Relaxed crystal structures

CaCu2S2 (P-3m1), relaxed in r2SCANh:
{"group": "P-3m1", "cell": {"a": 3.905, "c": 6.505}, "sites": [["Ca", "1a", 0, 0, 0], ["Cu", "2d", "1/3", "2/3", 0.3746], ["S", "2d", "1/3", "2/3", 0.7424]]}

CaCu2Se2 (P-3m1), relaxed in r2SCANh:
{"group": "P-3m1", "cell": {"a": 4.086, "c": 6.777}, "sites": [["Ca", "1a", 0, 0, 0], ["Cu", "2d", "1/3", "2/3", 0.3771], ["Se", "2d", "1/3", "2/3", 0.744]]}

Cu2MgSe2 (P-3m1), relaxed in r2SCANh:
{"group": "P-3m1", "cell": {"a": 3.942, "c": 6.603}, "sites": [["Mg", "1a", 0, 0, 0], ["Cu", "2d", "1/3", "2/3", 0.401], ["Se", "2d", "1/3", "2/3", 0.7692]]}

Bi2S3 (P-3m1), relaxed in r2SCANh:
{"group": "P-3m1", "cell": {"a": 4.024, "c": 9.769}, "sites": [["S", "1a", 0, 0, 0], ["Bi", "2d", "1/3", "2/3", 0.1911], ["S", "2d", "1/3", "2/3", 0.6639]]}

Sb2Se3 (P-3m1), relaxed in r2SCANh:
{"group": "P-3m1", "cell": {"a": 4.034, "c": 10.131}, "sites": [["Se", "1a", 0, 0, 0], ["Sb", "2d", "1/3", "2/3", 0.1861], ["Se", "2d", "1/3", "2/3", 0.6628]]}

CaMg2Bi2 (P-3m1), relaxed in r2SCANh:
{"group": "P-3m1", "cell": {"a": 4.743, "c": 7.697}, "sites": [["Ca", "1a", 0, 0, 0], ["Mg", "2d", "1/3", "2/3", 0.3716], ["Bi", "2d", "1/3", "2/3", 0.7575]]}

Bi2SeS2 (P-3m1), relaxed in r2SCANh:
{"group": "P-3m1", "cell": {"a": 4.077, "c": 9.878}, "sites": [["Se", "1a", 0, 0, 0], ["Bi", "2d", "1/3", "2/3", 0.2003], ["S", "2d", "1/3", "2/3", 0.6598]]}

Ca3Bi2 (P-3m1), relaxed in r2SCANh:
{"group": "P-3m1", "cell": {"a": 5.189, "c": 7.663}, "sites": [["Ca", "1a", 0, 0, 0], ["Ca", "2d", "1/3", "2/3", 0.3428], ["Bi", "2d", "1/3", "2/3", 0.7771]]}

SrCa2Bi2 (P-3m1), relaxed in r2SCANh:
{"group": "P-3m1", "cell": {"a": 5.21, "c": 8.118}, "sites": [["Sr", "1a", 0, 0, 0], ["Ca", "2d", "1/3", "2/3", 0.355], ["Bi", "2d", "1/3", "2/3", 0.7633]]}

SrCa2Bi2 (Pnma), relaxed in r2SCANh:
{"group": "Pnma", "cell": {"a": 12.577, "b": 4.78, "c": 12.05}, "sites": [["Sr", "4c", 0.049, 0.25, 0.1281], ["Ca", "4c", 0.3882, 0.25, 0.0527], ["Ca", "4c", 0.2277, 0.25, 0.8033], ["Bi", "4c", 0.2976, 0.25, 0.4927], ["Bi", "4c", 0.4956, 0.25, 0.8144]]}

SrCa2Bi2 (Cmc21), relaxed in r2SCANh:
{"group": "Cmc2_1", "cell": {"a": 5.023, "b": 19.272, "c": 7.443}, "sites": [["Sr", "4a", 0, 0.3048, 0.53], ["Ca", "4a", 0, 0.4759, 0.2363], ["Ca", "4a", 0, 0.1018, 0.4265], ["Bi", "4a", 0, 0.0628, 0.0088], ["Bi", "4a", 0, 0.319, 0.0344]]}
